Relaxed structures: P-3m1 Sc2C(0001) on Im-3m W(111)

7 cells of Sc2C(0001) on 4 of W(111), with [41-50] along [10-1]; the film is strained by +1.7% and +1.7% in the plane and +0.5% along its normal. The learned potential PET-MAD placed the film on the substrate, for up to three pairs of terminations. DFT then relaxed up to 6 Å on each side of the interface, with the rest of the substrate held and the rest of the film rigid, and the same atoms of each slab alone.

The strained slab of P-3m1 Sc2C(0001) alone (21 C and 42 Sc atoms), relaxed in r2SCAN+rVV10:
63
Lattice="8.9346 0 0 -4.4673 7.7376 0 0 0 26.88" pbc="T T F"
Sc 5.597 0.028 6.86
Sc -0.146 1.133 6.86
Sc 3.044 2.238 6.86
Sc 6.235 3.344 6.86
Sc 0.492 4.449 6.86
Sc 3.683 5.555 6.86
Sc -2.061 6.66 6.86
C 1.761 0.767 7.919
C 4.952 1.873 7.919
C -0.792 2.978 7.919
C 2.399 4.083 7.919
C 5.59 5.189 7.919
C -0.153 6.294 7.919
C 3.038 7.399 7.919
Sc 3.68 0.399 9.251
Sc 6.871 1.505 9.251
Sc 1.127 2.61 9.251
Sc 4.318 3.716 9.251
Sc -1.426 4.821 9.251
Sc 1.765 5.926 9.251
Sc -3.978 7.032 9.251
Sc 1.778 0.771 12.209
Sc 4.968 1.876 12.209
Sc -0.775 2.982 12.209
Sc 2.416 4.087 12.209
Sc 5.607 5.192 12.209
Sc -0.137 6.298 12.209
Sc 3.054 7.403 12.209
C 3.691 0.401 13.431
C 6.882 1.506 13.431
C 1.138 2.612 13.431
C 4.329 3.717 13.431
C -1.414 4.822 13.431
C 1.776 5.928 13.431
C -3.967 7.033 13.431
Sc 5.603 0.033 14.651
Sc -0.14 1.139 14.651
Sc 3.051 2.244 14.651
Sc 6.242 3.35 14.651
Sc 0.498 4.455 14.651
Sc 3.689 5.56 14.651
Sc -2.055 6.666 14.651
Sc 1.809 0.772 17.648
Sc 5 1.877 17.648
Sc -0.744 2.982 17.648
Sc 2.447 4.088 17.648
Sc 5.638 5.193 17.648
Sc -0.106 6.298 17.648
Sc 3.085 7.404 17.648
C 3.721 0.401 18.91
C 6.912 1.506 18.91
C 1.169 2.611 18.91
C 4.359 3.717 18.91
C -1.384 4.822 18.91
C 1.807 5.927 18.91
C -3.937 7.033 18.91
Sc 5.636 0.035 20.044
Sc -0.108 1.14 20.044
Sc 3.083 2.245 20.044
Sc 6.274 3.351 20.044
Sc 0.53 4.456 20.044
Sc 3.721 5.561 20.044
Sc -2.022 6.667 20.044
